Relaxed crystal structures

MnSb2Se5 (P63/mmc), relaxed in r2SCAN+rVV10:
{"group": "P6_3/mmc", "cell": {"a": 3.957, "c": 30.196}, "sites": [["Mn", "2c", "1/3", "2/3", 0.25], ["Sb", "4f", "1/3", "2/3", 0.5633], ["Se", "2a", 0, 0, 0], ["Se", "4e", 0, 0, 0.2074], ["Se", "4f", "1/3", "2/3", 0.1156]]}

MnSb2Se5 (R-3m), relaxed in r2SCAN+rVV10:
{"group": "R-3m", "cell": {"a": 3.878, "c": 45.505}, "sites": [["Mn", "3a", 0, 0, 0], ["Sb", "6c", 0, 0, 0.1239], ["Se", "3b", 0, 0, 0.5], ["Se", "6c", 0, 0, 0.3613], ["Se", "6c", 0, 0, 0.2448]]}

MnSb2Se5 (P1), relaxed in r2SCAN+rVV10:
{"group": "P1", "cell": {"a": 6.989, "b": 6.991, "c": 19.666, "alpha": 95.96, "beta": 90.15, "gamma": 119.73}, "sites": [["Mn", "1a", 0, 0, 0], ["Mn", "1a", 0.0044, 0.4942, 0.9984], ["Mn", "1a", 0.4969, 0.5008, 0.9999], ["Mn", "1a", 0.5062, 0.9935, 0.9982], ["Sb", "1a", 0.1372, 0.6896, 0.3187], ["Sb", "1a", 0.1705, 0.0867, 0.4988], ["Sb", "1a", 0.2043, 0.4942, 0.6803], ["Sb", "1a", 0.4631, 0.3557, 0.3189], ["Sb", "1a", 0.5059, 0.7557, 0.4994], ["Sb", "1a", 0.5368, 0.1605, 0.68], ["Sb", "1a", 0.8021, 0.024, 0.3177], ["Sb", "1a", 0.8696, 0.8315, 0.6787], ["Se", "1a", 0.1154, 0.9975, 0.2406], ["Se", "1a", 0.1553, 0.3969, 0.413], ["Se", "1a", 0.1813, 0.3579, 0.0742], ["Se", "1a", 0.1844, 0.7951, 0.5831], ["Se", "1a", 0.1863, 0.8572, 0.0696], ["Se", "1a", 0.218, 0.1989, 0.7579], ["Se", "1a", 0.318, 0.635, 0.9237], ["Se", "1a", 0.3217, 0.1358, 0.9285], ["Se", "1a", 0.4535, 0.6634, 0.2404], ["Se", "1a", 0.482, 0.0598, 0.4144], ["Se", "1a", 0.5236, 0.4604, 0.5833], ["Se", "1a", 0.5481, 0.8578, 0.7576], ["Se", "1a", 0.6817, 0.3584, 0.0693], ["Se", "1a", 0.6858, 0.8596, 0.0742], ["Se", "1a", 0.7865, 0.3217, 0.24], ["Se", "1a", 0.8177, 0.6368, 0.929], ["Se", "1a", 0.8202, 0.7241, 0.4157], ["Se", "1a", 0.8227, 0.1363, 0.9245], ["Se", "1a", 0.8484, 0.1223, 0.5847], ["Se", "1a", 0.8891, 0.5239, 0.7577]]}

MnSb2Se5 (P3), relaxed in r2SCAN+rVV10:
{"group": "P3", "cell": {"a": 7.014, "c": 20.122}, "sites": [["Mn", "1a", 0, 0, 0], ["Mn", "3d", 0.4979, 0.0002, 0.0002], ["Se", "1c", "2/3", "1/3", 0.071], ["Se", "3d", 0.1707, 0.3335, 0.0703], ["Se", "1b", "1/3", "2/3", 0.9297], ["Se", "3d", 0.8366, 0.6663, 0.93], ["Se", "3d", 0.3397, 0.0033, 0.2341], ["Sb", "3d", 0.6629, 0.0023, 0.31], ["Se", "1a", 0, 0, 0.4077], ["Se", "1b", "1/3", "2/3", 0.4034], ["Se", "1c", "2/3", "1/3", 0.4017], ["Sb", "3d", 0.3286, -0.0019, 0.4963], ["Se", "3d", 0.6736, -0.0006, 0.5733], ["Sb", "1b", "1/3", "2/3", 0.7008], ["Sb", "1c", "2/3", "1/3", 0.7029], ["Se", "3d", 0.3702, -0.0025, 0.7692]]}

MnSb2Se5 (P21/m), relaxed in r2SCAN+rVV10:
{"group": "P2_1/m", "cell": {"a": 12.339, "b": 3.801, "c": 17.688, "beta": 83.82}, "sites": [["Mn", "2e", 0.1236, 0.75, -0.0027], ["Mn", "2e", 0.3767, 0.25, -0.0022], ["Se", "2e", 0.1964, 0.25, 0.0724], ["Se", "2e", 0.4416, 0.75, 0.0769], ["Se", "2e", 0.6927, 0.25, 0.0791], ["Se", "2e", 0.9457, 0.75, 0.0785], ["Se", "2e", 0.0221, 0.25, 0.2529], ["Sb", "2e", 0.169, 0.75, 0.241], ["Se", "2e", 0.3903, 0.25, 0.2548], ["Sb", "2e", 0.5704, 0.75, 0.2567], ["Se", "2e", 0.7342, 0.25, 0.2705], ["Se", "2e", 0.8889, 0.75, 0.4147], ["Sb", "2e", 0.7439, 0.25, 0.4179], ["Se", "2e", 0.5224, 0.75, 0.403], ["Sb", "2e", 0.3433, 0.25, 0.4008], ["Se", "2e", 0.1805, 0.75, 0.3883]]}

MnSb2Se5 (P21/m), relaxed in r2SCAN+rVV10:
{"group": "P2_1/m", "cell": {"a": 5.706, "b": 3.943, "c": 19.15, "beta": 77.5}, "sites": [["Mn", "2e", 0.1383, 0.25, 0.0822], ["Se", "2e", 0.8028, 0.75, 0.056], ["Se", "2e", 0.3866, 0.75, 0.1174], ["Se", "2e", 0.8245, 0.25, 0.2083], ["Sb", "2e", 0.8594, 0.75, 0.299], ["Se", "2e", 0.8227, 0.25, 0.4403], ["Se", "2e", 0.3847, 0.75, 0.3362], ["Sb", "2e", 0.3009, 0.25, 0.4433]]}

MnSb2Se5 (P-1), relaxed in r2SCAN+rVV10:
{"group": "P-1", "cell": {"a": 7.051, "b": 12.203, "c": 19.709, "alpha": 90.11, "beta": 96.7, "gamma": 89.75}, "sites": [["Mn", "1a", 0, 0, 0], ["Mn", "1d", 0.5, 0, 0], ["Mn", "1c", 0, 0.5, 0], ["Mn", "1e", 0.5, 0.5, 0], ["Mn", "2i", 0.2497, 0.2501, 0.0003], ["Mn", "2i", 0.75, 0.25, -0.0001], ["Se", "2i", 0.0223, 0.1672, 0.0719], ["Se", "2i", 0.5235, 0.1663, 0.0715], ["Se", "2i", 0.2752, 0.4174, 0.0718], ["Se", "2i", 0.7737, 0.4169, 0.0722], ["Se", "2i", 0.0232, 0.6661, 0.0718], ["Se", "2i", 0.5232, 0.6676, 0.0716], ["Se", "2i", 0.2741, 0.9167, 0.0723], ["Se", "2i", 0.775, 0.9167, 0.0714], ["Sb", "2i", 0.7575, 0.2411, 0.4938], ["Sb", "2i", 0.2458, 0.412, 0.5047], ["Se", "2i", 0.5717, 0.0812, 0.4144], ["Se", "2i", 0.5548, 0.4139, 0.4162], ["Se", "2i", 0.5663, 0.7435, 0.4087], ["Se", "2i", 0.0595, 0.243, 0.4227], ["Se", "2i", 0.0549, 0.5829, 0.4146], ["Se", "2i", 0.0511, 0.9119, 0.4088], ["Sb", "2i", 0.8367, 0.0798, 0.3248], ["Sb", "2i", 0.8595, 0.413, 0.3151], ["Sb", "2i", 0.8703, 0.7611, 0.3219], ["Sb", "2i", 0.3511, 0.2429, 0.3136], ["Sb", "2i", 0.3792, 0.589, 0.3146], ["Sb", "2i", 0.3483, 0.9203, 0.319], ["Se", "2i", 0.1835, 0.0779, 0.2388], ["Se", "2i", 0.1496, 0.406, 0.2381], ["Se", "2i", 0.19, 0.7568, 0.24], ["Se", "2i", 0.6565, 0.2471, 0.2421], ["Se", "2i", 0.6637, 0.5703, 0.2378], ["Se", "2i", 0.6739, 0.9201, 0.2435]]}

MnSb2Se5 (P-1), relaxed in r2SCAN+rVV10:
{"group": "P-1", "cell": {"a": 7.018, "b": 7.024, "c": 38.382, "alpha": 93.83, "beta": 88.44, "gamma": 119.97}, "sites": [["Mn", "2i", 0.0026, 0.0304, 0.0773], ["Mn", "2i", 0.5028, 0.0282, 0.0773], ["Mn", "2i", 0.0038, 0.5297, 0.0772], ["Mn", "2i", 0.5044, 0.5302, 0.0774], ["Se", "2i", 0.836, 0.6833, 0.0405], ["Se", "2i", 0.3356, 0.6811, 0.0404], ["Se", "2i", 0.834, 0.1821, 0.0404], ["Se", "2i", 0.3349, 0.1821, 0.0406], ["Se", "2i", 0.1741, 0.3793, 0.1144], ["Se", "2i", 0.6718, 0.3745, 0.1141], ["Se", "2i", 0.1693, 0.8779, 0.1142], ["Se", "2i", 0.6716, 0.8771, 0.1148], ["Se", "2i", 0.3261, -0.1173, 0.2003], ["Se", "2i", -0.0176, 0.2122, 0.2004], ["Se", "2i", 0.6514, 0.5544, 0.2006], ["Sb", "2i", 0.6563, -0.1015, 0.2399], ["Sb", "2i", -0.0115, 0.5634, 0.2402], ["Sb", "2i", 0.3229, 0.2352, 0.2401], ["Se", "2i", -0.0045, -0.0827, 0.2893], ["Se", "2i", 0.3212, 0.5799, 0.2884], ["Se", "2i", 0.6596, 0.2553, 0.2888], ["Sb", "2i", -0.0041, 0.2668, 0.3318], ["Sb", "2i", 0.6655, 0.602, 0.3318], ["Se", "2i", 0.6629, -0.0483, 0.3751], ["Se", "2i", -0.005, 0.618, 0.3746], ["Se", "2i", 0.3283, 0.2844, 0.3749], ["Sb", "2i", -0.0032, -0.0295, 0.4233], ["Sb", "2i", 0.3332, 0.6356, 0.4237], ["Sb", "2i", 0.6661, 0.3035, 0.4237], ["Se", "2i", 0.3334, -0.0141, 0.4634], ["Se", "2i", -0.0007, 0.3191, 0.4632], ["Se", "2i", 0.6649, 0.6518, 0.4632]]}

MnSb2Se4 (R-3m), relaxed in r2SCAN+rVV10:
{"group": "R-3m", "cell": {"a": 3.983, "c": 38.466}, "sites": [["Mn", "3a", 0, 0, 0], ["Sb", "6c", 0, 0, 0.4221], ["Se", "6c", 0, 0, 0.1288], ["Se", "6c", 0, 0, 0.2957]]}

MnSb2Se5 (P1), relaxed in r2SCAN+rVV10:
{"group": "P1", "cell": {"a": 7.023, "b": 7.029, "c": 38.487, "alpha": 87.74, "beta": 88.47, "gamma": 119.95}, "sites": [["Mn", "1a", 0, 0, 0.077], ["Mn", "1a", 0.4998, 0.0018, 0.077], ["Mn", "1a", 0.0021, 0.502, 0.077], ["Mn", "1a", 0.5005, 0.501, 0.0769], ["Mn", "1a", 0.0536, 0.0621, 0.9228], ["Mn", "1a", 0.5538, 0.0608, 0.9229], ["Mn", "1a", 0.0513, 0.5603, 0.9229], ["Mn", "1a", 0.5534, 0.5617, 0.923], ["Se", "1a", 0.8467, 0.6813, 0.0402], ["Se", "1a", 0.3475, 0.6834, 0.0401], ["Se", "1a", 0.8464, 0.1823, 0.0404], ["Se", "1a", 0.345, 0.1818, 0.0402], ["Se", "1a", 0.1544, 0.3175, 0.1138], ["Se", "1a", 0.6577, 0.3227, 0.1137], ["Se", "1a", 0.1545, 0.8201, 0.1143], ["Se", "1a", 0.6522, 0.8203, 0.1137], ["Se", "1a", 0.8994, 0.7445, 0.886], ["Se", "1a", 0.3955, 0.74, 0.8862], ["Se", "1a", 0.8992, 0.242, 0.8857], ["Se", "1a", 0.4015, 0.2425, 0.8862], ["Se", "1a", 0.207, 0.3809, 0.9596], ["Se", "1a", 0.7059, 0.3791, 0.9598], ["Se", "1a", 0.2071, 0.88, 0.9595], ["Se", "1a", 0.7087, 0.8808, 0.9597], ["Se", "1a", 0.4539, 0.129, 0.1996], ["Se", "1a", 0.126, 0.4703, 0.1995], ["Se", "1a", 0.7981, 0.8015, 0.1996], ["Sb", "1a", 0.7804, 0.1179, 0.2395], ["Sb", "1a", 0.1127, 0.7856, 0.2393], ["Sb", "1a", 0.4446, 0.4502, 0.2394], ["Se", "1a", 0.0966, 0.1023, 0.2877], ["Se", "1a", 0.4324, 0.7664, 0.2882], ["Se", "1a", 0.7602, 0.4299, 0.2883], ["Sb", "1a", 0.415, 0.0807, 0.3366], ["Sb", "1a", 0.0799, 0.4149, 0.3366], ["Sb", "1a", 0.7461, 0.7466, 0.3366], ["Se", "1a", 0.7331, 0.0656, 0.3763], ["Se", "1a", 0.0663, 0.7308, 0.3768], ["Se", "1a", 0.4011, 0.4001, 0.3765], ["Se", "1a", 0.0389, 0.038, 0.4496], ["Se", "1a", 0.38, 0.7123, 0.4496], ["Se", "1a", 0.704, 0.3614, 0.4497], ["Sb", "1a", 0.3718, 0.0226, 0.4884], ["Sb", "1a", 0.0164, 0.3448, 0.4897], ["Sb", "1a", 0.6915, 0.6973, 0.4898], ["Se", "1a", 0.685, 0.0044, 0.5351], ["Se", "1a", 0.0036, 0.6658, 0.5402], ["Se", "1a", 0.3418, 0.3397, 0.5398], ["Sb", "1a", 0.3177, 0.6373, 0.5815], ["Sb", "1a", 0.6686, 0.336, 0.5813], ["Se", "1a", 0.3155, -0.0326, 0.6269], ["Se", "1a", -0.0058, 0.3167, 0.624], ["Se", "1a", 0.6453, 0.6206, 0.6245], ["Sb", "1a", 0.0011, 0.6276, 0.6693], ["Sb", "1a", 0.3248, 0.2797, 0.6694], ["Se", "1a", -0.0369, -0.0683, 0.7134], ["Se", "1a", 0.2996, 0.612, 0.7111], ["Se", "1a", 0.6194, 0.2608, 0.7116], ["Sb", "1a", 0.2756, -0.0816, 0.7592], ["Sb", "1a", -0.0529, 0.2478, 0.7614], ["Sb", "1a", 0.6176, 0.5853, 0.7617], ["Se", "1a", 0.6084, -0.095, 0.8004], ["Se", "1a", -0.0785, 0.5604, 0.8004], ["Se", "1a", 0.2543, 0.2356, 0.8002]]}

MnSb2Se5 (P21/m), relaxed in HSE06+D3:
{"group": "P2_1/m", "cell": {"a": 5.634, "b": 3.908, "c": 18.833, "beta": 74.83}, "sites": [["Mn", "2e", 0.1377, 0.25, 0.0838], ["Se", "2e", 0.7966, 0.75, 0.057], ["Se", "2e", 0.3779, 0.75, 0.1252], ["Se", "2e", 0.8016, 0.25, 0.2122], ["Sb", "2e", 0.9121, 0.75, 0.2927], ["Se", "2e", 0.8887, 0.25, 0.4297], ["Se", "2e", 0.4329, 0.75, 0.349], ["Sb", "2e", 0.3222, 0.25, 0.4547]]}

MnSb2Se5 (P21/m), relaxed in r2SCAN+rVV10:
{"group": "P2_1/m", "cell": {"a": 7.001, "b": 3.828, "c": 16.056, "beta": 100.61}, "sites": [["Mn", "2e", 0.4454, 0.25, 0.0888], ["Se", "2e", 0.7056, 0.25, 0.0044], ["Se", "2e", 0.6153, 0.75, 0.1813], ["Se", "2e", 0.1509, 0.25, 0.1584], ["Sb", "2e", 0.3252, 0.75, 0.2682], ["Se", "2e", 0.5372, 0.25, 0.39], ["Se", "2e", 0.023, 0.75, 0.3868], ["Sb", "2e", 0.2402, 0.25, 0.4822]]}

MnSb2Se5 (Cc), relaxed in r2SCAN+rVV10:
{"group": "Cc", "cell": {"a": 7.129, "b": 19.406, "c": 6.589, "beta": 109.92}, "sites": [["Mn", "4a", 0, 0.9552, 0.25], ["Sb", "4a", -0.0056, 0.1414, 0.2471], ["Sb", "4a", 0.0157, 0.7572, 0.2442], ["Se", "4a", 0.2147, 0.9574, 0.0112], ["Se", "4a", 0.7814, 0.04, 0.9833], ["Se", "4a", 0.2323, 0.1392, 0.985], ["Se", "4a", 0.7697, 0.8596, 0.0267], ["Se", "4a", 0.2317, 0.7496, -0.0033]]}

MnSb2Se5 (P21/c), relaxed in r2SCAN+rVV10:
{"group": "P2_1/c", "cell": {"a": 6.853, "b": 15.868, "c": 7.644, "beta": 107.51}, "sites": [["Mn", "2a", 0, 0, 0], ["Mn", "2c", 0, 0, 0.5], ["Sb", "4e", 0.1144, 0.2127, 0.2784], ["Sb", "4e", 0.4272, 0.6072, 0.3654], ["Se", "4e", 0.1748, 0.6381, 0.5602], ["Se", "4e", 0.173, 0.6381, 0.035], ["Se", "4e", 0.2207, 0.0528, 0.8151], ["Se", "4e", 0.2416, 0.0536, 0.3043], ["Se", "4e", 0.4051, 0.2346, 0.6167]]}
